Relaxed structures: Pbcn Mo2C(111) on Im-3m Mo(110)

1 cell of Mo2C(111) on 7 of Mo(110), with [10-1] along [3-3-1]; the film is strained by +2.8% and −2.8% in the plane and +0.0% along its normal. The learned potential PET-MAD placed the film on the substrate, for up to three pairs of terminations. DFT then relaxed up to 6 Å on each side of the interface, with the rest of the substrate held and the rest of the film rigid, and the same atoms of each slab alone.

The interface (16 C and 74 Mo atoms), relaxed in r2SCAN+rVV10:
90
Lattice="-6.3629 2.571 0 0 -7.713 0 0 0 38.4" pbc="T T F"
Mo -1.819 -6.425 7.371
Mo -5.455 -3.854 7.371
Mo -2.728 -3.854 7.371
Mo -0.001 -3.854 7.371
Mo -3.637 -1.283 7.371
Mo -0.91 -1.283 7.371
Mo -4.546 1.288 7.371
Mo -3.636 -5.142 9.491
Mo -0.909 -5.142 9.491
Mo -4.545 -2.571 9.491
Mo -1.818 -2.571 9.491
Mo -5.454 0 9.491
Mo -2.727 0 9.491
Mo 0 0 9.491
Mo -1.818 -6.428 11.717
Mo -5.454 -3.857 11.717
Mo -2.727 -3.857 11.717
Mo 0 -3.857 11.717
Mo -3.636 -1.286 11.717
Mo -0.909 -1.286 11.717
Mo -4.545 1.286 11.717
Mo -3.638 -5.148 13.933
Mo -0.907 -5.146 13.935
Mo -4.552 -2.571 13.931
Mo -1.806 -2.572 13.936
Mo -5.469 -0.017 13.936
Mo -2.72 -0.005 13.928
Mo 0 -0.009 13.93
Mo -1.779 -6.437 16.141
Mo -5.491 -3.848 16.123
Mo -2.684 -3.831 16.122
Mo -3.634 -1.303 16.13
Mo -4.537 1.252 16.101
Mo -0.042 -3.857 16.227
Mo -0.893 -1.326 16.176
Mo -3.518 -5.084 18.113
Mo -4.52 -2.502 18.234
Mo -2.702 -0.096 18.265
Mo -6.328 2.491 18.271
Mo -5.425 -0.046 18.409
Mo -1.859 -2.563 18.743
Mo -1.066 -5.225 19.075
Mo -5.093 -3.985 20.119
Mo -3.777 1.372 20.266
Mo -1.221 -0.08 20.652
C -1.892 -2.089 20.92
C -1.877 -5.849 21.004
Mo -6.32 -0.189 20.965
Mo -3.859 -1.477 21.086
Mo -2.547 -3.969 21.595
C -4.523 0.41 21.934
C -4.51 -3.35 21.951
Mo -0.16 -5.285 22.124
Mo -5.317 -5.376 22.439
Mo -2.733 1.019 22.869
Mo -1.547 -1.548 23.094
Mo -5.354 -0.336 23.652
Mo -4.172 -2.93 23.909
C -6.132 -2.287 24.145
C -6.152 1.529 24.158
Mo -1.738 -4.254 24.333
Mo -0.425 -6.803 24.712
C -2.394 -6.198 24.895
C -2.379 -2.325 24.887
Mo -4.343 -5.541 25.142
Mo -3.159 -0.453 25.384
Mo -0.62 -1.797 25.903
Mo -5.787 -1.777 26.172
Mo -3.263 -3.133 26.641
Mo -2.049 -5.737 26.914
C -4.002 -1.234 27.142
C -3.981 -5.06 27.18
Mo -5.95 -4.478 27.357
Mo -4.633 0.696 27.716
C -0.275 -5.171 27.936
C -0.25 -1.296 27.915
Mo -2.205 -0.654 28.112
Mo -1.008 -3.267 28.375
Mo -4.851 -1.991 28.899
Mo -3.565 -4.586 29.227
Mo -1.048 -5.922 29.73
Mo -6.326 1.649 29.932
C -1.837 -0.126 30.249
C -1.83 -4.087 30.315
Mo -3.803 0.454 30.311
Mo -2.553 -2.111 30.443
C -4.566 -5.459 30.929
Mo -6.361 -0.822 30.895
Mo -5.099 -3.528 31.073
C -4.413 -1.483 31.071

The strained slab of Pbcn Mo2C(111) alone (16 C and 32 Mo atoms), relaxed in r2SCAN+rVV10:
48
Lattice="-6.3629 2.571 0 0 -7.713 0 0 0 24" pbc="T T F"
Mo -5.133 -4.264 6.471
Mo -3.629 1.429 6.747
C -1.739 -5.868 7.298
C -1.888 -2.116 7.33
Mo -1.048 -0.11 7.272
Mo -6.346 -0.202 7.531
Mo -3.761 -1.499 7.883
Mo -2.518 -4.036 8.042
C -4.518 -3.415 8.225
C -4.48 0.432 8.248
Mo -0.111 -5.293 8.518
Mo -5.245 -5.394 8.84
Mo -2.7 0.939 9.304
Mo -1.51 -1.566 9.56
Mo -5.328 -0.35 10.057
Mo -4.14 -2.955 10.293
C -6.109 -2.315 10.552
C -6.091 1.519 10.596
Mo -1.723 -4.29 10.745
Mo -0.384 -6.835 11.154
C -2.352 -6.235 11.321
C -2.369 -2.373 11.323
Mo -4.303 -5.583 11.58
Mo -3.117 -0.483 11.816
Mo -0.589 -1.83 12.33
Mo -5.757 -1.81 12.599
Mo -3.232 -3.166 13.068
Mo -2.018 -5.77 13.341
C -3.951 -5.093 13.607
C -3.971 -1.267 13.569
Mo -5.92 -4.511 13.784
Mo -4.602 0.663 14.143
C -0.22 -1.329 14.341
C -0.245 -5.204 14.363
Mo -2.175 -0.687 14.539
Mo -0.977 -3.3 14.802
Mo -4.821 -2.024 15.326
Mo -3.534 -4.619 15.654
Mo -1.018 -5.955 16.157
Mo -6.295 1.616 16.359
C -1.799 -4.12 16.742
C -1.806 -0.159 16.676
Mo -3.773 0.421 16.738
Mo -2.522 -2.144 16.87
Mo -6.33 -0.855 17.322
C -4.535 -5.492 17.356
Mo -5.068 -3.561 17.5
C -4.383 -1.516 17.498

The interface (16 C and 74 Mo atoms), relaxed in r2SCAN+rVV10:
90
Lattice="-6.3629 2.571 0 0 -7.713 0 0 0 38.4" pbc="T T F"
Mo -1.819 -6.425 7.304
Mo -5.455 -3.854 7.304
Mo -2.728 -3.854 7.304
Mo -0.001 -3.854 7.304
Mo -3.637 -1.283 7.304
Mo -0.91 -1.283 7.304
Mo -4.546 1.288 7.304
Mo -3.636 -5.142 9.424
Mo -0.909 -5.142 9.424
Mo -4.545 -2.571 9.424
Mo -1.818 -2.571 9.424
Mo -5.454 0 9.424
Mo -2.727 0 9.424
Mo 0 0 9.424
Mo -1.818 -6.428 11.65
Mo -5.454 -3.857 11.65
Mo -2.727 -3.857 11.65
Mo 0 -3.857 11.65
Mo -3.636 -1.286 11.65
Mo -0.909 -1.286 11.65
Mo -4.545 1.286 11.65
Mo -3.65 -5.15 13.873
Mo -0.902 -5.141 13.864
Mo -4.554 -2.573 13.856
Mo -1.82 -2.573 13.864
Mo -5.459 0.003 13.865
Mo -2.726 0.003 13.871
Mo -6.36 2.57 13.871
Mo -2.737 -3.872 16.048
Mo -3.666 -1.268 16.019
Mo -1.819 -6.42 16.062
Mo -5.447 -3.891 16.113
Mo -6.332 -1.267 16.077
Mo -0.866 -1.281 16.096
Mo -4.585 1.296 16.161
Mo -1.782 -2.534 18.089
Mo -0.919 -5.195 18.198
Mo -4.547 -2.548 18.165
Mo -2.716 0.043 18.154
Mo -3.632 -5.173 18.399
Mo -0.128 0.044 18.649
Mo -5.588 -0.073 19.085
C -3.802 0.71 19.963
C -3.884 -3.468 20.067
Mo -3.134 -1.379 20.207
Mo -1.878 -3.955 20.315
Mo -5.779 -2.748 20.591
C -0.117 -7.285 20.879
Mo -4.526 -5.284 20.965
C -0.006 -3.318 20.975
Mo -2.028 -6.577 21.117
Mo -0.833 -1.478 21.51
Mo -4.659 -0.207 21.974
Mo -3.461 -2.916 22.312
Mo -0.846 -4.175 22.821
Mo -6.095 -4.247 23.06
C -1.666 -6.148 23.225
C -1.659 -2.312 23.276
Mo -3.6 -5.55 23.508
Mo -2.321 -0.374 23.817
C -4.282 0.223 24.027
C -4.309 -3.636 24.072
Mo -6.241 0.881 24.269
Mo -5.036 -1.722 24.554
Mo -2.518 -3.075 25.047
Mo -1.315 -5.621 25.314
Mo -5.133 -4.406 25.805
Mo -3.937 0.714 26.043
C -5.888 -2.519 26.303
C -5.88 1.354 26.299
Mo -1.484 -0.631 26.494
Mo -0.175 -3.169 26.873
C -2.141 -6.423 27.027
C -2.148 -2.568 27.069
Mo -4.111 -1.942 27.326
Mo -2.897 -4.533 27.525
Mo -0.385 -5.871 28.059
Mo -5.559 1.861 28.312
Mo -2.985 0.476 28.774
Mo -1.764 -2.209 29.115
C -3.743 -5.34 29.296
C -3.72 -1.499 29.398
Mo -5.72 -0.874 29.597
Mo -4.488 -3.427 29.698
Mo -1.911 -4.707 30.093
C -0.087 -1.573 30.239
C 0 -5.366 30.26
Mo -0.804 -7.345 30.374
Mo -4.565 1.392 30.841
Mo -3.144 -0.615 31.135

The strained slab of Pbcn Mo2C(111) alone (16 C and 32 Mo atoms), relaxed in r2SCAN+rVV10:
48
Lattice="-6.3629 2.571 0 0 -7.713 0 0 0 25.6" pbc="T T F"
C -3.849 -3.373 7.277
Mo -3.163 -1.314 7.329
C -3.725 0.626 7.363
Mo -1.89 -4.026 7.507
Mo -5.727 -2.789 7.873
Mo -4.437 -5.302 8.034
C -0.052 -3.342 8.014
C -0.073 -7.336 8.079
Mo -1.969 -6.579 8.43
Mo -0.87 -1.527 8.639
Mo -4.694 -0.318 9.129
Mo -3.463 -2.892 9.478
Mo -0.914 -4.171 9.942
Mo -6.072 -4.232 10.223
C -1.632 -2.282 10.433
C -1.658 -6.162 10.451
Mo -3.626 -5.551 10.639
Mo -2.339 -0.395 11.016
C -4.289 -3.636 11.236
C -4.297 0.209 11.173
Mo -6.236 0.888 11.441
Mo -5.02 -1.739 11.734
Mo -2.493 -3.083 12.197
Mo -1.31 -5.631 12.482
Mo -5.128 -4.416 12.973
Mo -3.932 0.705 13.211
C -5.883 -2.529 13.471
C -5.874 1.345 13.467
Mo -1.479 -0.641 13.662
Mo -0.17 -3.179 14.041
C -2.136 -6.433 14.195
C -2.143 -2.578 14.237
Mo -4.106 -1.952 14.494
Mo -2.892 -4.543 14.693
Mo -0.38 -5.881 15.227
Mo -5.554 1.851 15.48
Mo -2.98 0.466 15.942
Mo -1.759 -2.219 16.283
C -3.738 -5.35 16.464
C -3.714 -1.509 16.566
Mo -5.715 -0.884 16.765
Mo -4.483 -3.436 16.866
Mo -1.906 -4.717 17.26
C -6.358 -2.805 17.428
C -0.082 -1.583 17.407
Mo -0.799 -7.355 17.543
Mo -4.56 1.382 18.009
Mo -3.138 -0.625 18.303

The interface (16 C and 74 Mo atoms), relaxed in r2SCAN+rVV10:
90
Lattice="-6.3629 2.571 0 0 -7.713 0 0 0 38.4" pbc="T T F"
Mo -1.819 -6.425 7.217
Mo -5.455 -3.854 7.217
Mo -2.728 -3.854 7.217
Mo -0.001 -3.854 7.217
Mo -3.637 -1.283 7.217
Mo -0.91 -1.283 7.217
Mo -4.546 1.288 7.217
Mo -3.636 -5.142 9.338
Mo -0.909 -5.142 9.338
Mo -4.545 -2.571 9.338
Mo -1.818 -2.571 9.338
Mo -5.454 0 9.338
Mo -2.727 0 9.338
Mo 0 0 9.338
Mo -1.818 -6.428 11.563
Mo -5.454 -3.857 11.563
Mo -2.727 -3.857 11.563
Mo 0 -3.857 11.563
Mo -3.636 -1.286 11.563
Mo -0.909 -1.286 11.563
Mo -4.545 1.286 11.563
Mo -6.357 -5.139 13.78
Mo -3.64 -5.142 13.787
Mo -0.9 -5.143 13.782
Mo -4.547 -2.582 13.782
Mo -1.802 -2.578 13.771
Mo -5.449 0.002 13.78
Mo -2.723 0.005 13.781
Mo -3.614 -1.306 15.931
Mo -1.78 -6.393 15.977
Mo -2.724 -3.893 15.986
Mo -6.329 -1.3 15.998
Mo -0.872 -1.277 15.994
Mo -4.572 1.313 16.006
Mo -5.479 -3.861 16.053
Mo -1.789 -2.682 18.027
Mo -2.658 0.164 17.984
Mo -4.495 -2.616 18.136
Mo -5.324 -0.019 18.159
Mo -3.731 -5.113 18.358
Mo -0.942 -5.133 18.445
Mo -0.051 -0.108 18.606
Mo -2.845 -1.29 19.933
Mo -0.196 -2.703 20.326
C -0.888 -4.749 20.589
Mo -5.332 -2.851 20.585
C -0.864 -0.802 20.603
Mo -2.819 -4.096 20.792
Mo -1.653 -6.654 21.126
C -3.566 -6.037 21.333
Mo -5.447 -5.361 21.621
C -3.561 -2.241 21.591
Mo -4.348 -0.26 21.939
Mo -1.766 -1.627 22.484
Mo -0.577 -4.202 22.711
Mo -4.386 -2.976 23.276
Mo -3.192 -5.607 23.428
C -5.145 -4.938 23.673
C -5.158 -1.072 23.695
Mo -0.746 -6.903 23.897
Mo -5.795 0.841 24.257
C -1.413 -4.983 24.463
C -1.4 -1.123 24.477
Mo -3.367 -0.473 24.696
Mo -2.167 -3.093 24.97
Mo -5.989 -1.865 25.466
Mo -4.793 -4.416 25.735
Mo -2.274 -5.771 26.202
Mo -1.051 -0.664 26.478
C -3.004 -3.879 26.715
C -2.995 -0.007 26.702
Mo -4.958 0.594 26.928
Mo -3.65 -1.954 27.292
C -5.65 -5.232 27.492
C -5.617 -1.349 27.49
Mo -1.212 -3.294 27.697
Mo -6.352 -3.312 27.939
Mo -3.88 -4.639 28.474
Mo -2.674 0.512 28.714
Mo -0.085 -0.899 29.298
Mo -5.283 -0.918 29.522
C -0.836 -6.673 29.673
C -0.819 -2.815 29.85
Mo -2.756 -2.166 29.937
Mo -1.587 -4.739 30.091
Mo -5.381 -3.472 30.507
C -3.446 -4.031 30.64
C -3.589 -0.374 30.633
Mo -4.111 1.649 30.72
Mo -1.756 0.257 31.223

The strained slab of Pbcn Mo2C(111) alone (16 C and 32 Mo atoms), relaxed in r2SCAN+rVV10:
48
Lattice="-6.3629 2.571 0 0 -7.713 0 0 0 25.6" pbc="T T F"
Mo -2.641 -1.385 7.147
C -0.908 -4.832 7.707
Mo -0.198 -2.808 7.702
C -0.801 -0.782 7.667
Mo -5.34 -2.86 7.901
Mo -2.792 -4.153 8.227
Mo -1.585 -6.689 8.494
C -3.553 -6.089 8.489
C -3.505 -2.203 8.683
Mo -5.462 -5.415 8.852
Mo -4.305 -0.289 9.09
Mo -1.694 -1.677 9.659
Mo -0.535 -4.191 9.919
Mo -4.39 -2.99 10.409
Mo -3.161 -5.577 10.641
C -5.131 -4.954 10.889
C -5.095 -1.076 10.899
Mo -0.731 -6.915 11.098
Mo -5.767 0.823 11.48
C -1.385 -4.997 11.687
C -1.377 -1.146 11.68
Mo -3.34 -0.489 11.917
Mo -2.135 -3.108 12.183
Mo -5.954 -1.88 12.673
Mo -4.759 -4.431 12.942
Mo -2.24 -5.786 13.41
Mo -1.016 -0.679 13.686
C -2.97 -3.895 13.923
C -2.961 -0.023 13.91
Mo -4.923 0.579 14.136
Mo -3.615 -1.969 14.5
C -5.616 -5.247 14.7
C -5.582 -1.364 14.697
Mo -1.178 -3.31 14.905
Mo -6.318 -3.327 15.147
Mo -3.846 -4.654 15.681
Mo -2.64 0.497 15.921
Mo -0.051 -0.914 16.506
Mo -5.249 -0.934 16.73
C -0.802 -6.689 16.881
C -0.785 -2.83 17.057
Mo -2.722 -2.182 17.145
Mo -1.553 -4.754 17.299
Mo -5.347 -3.487 17.715
C -3.412 -4.046 17.848
C -3.555 -0.39 17.84
Mo -4.076 1.634 17.927
Mo -1.722 0.242 18.43
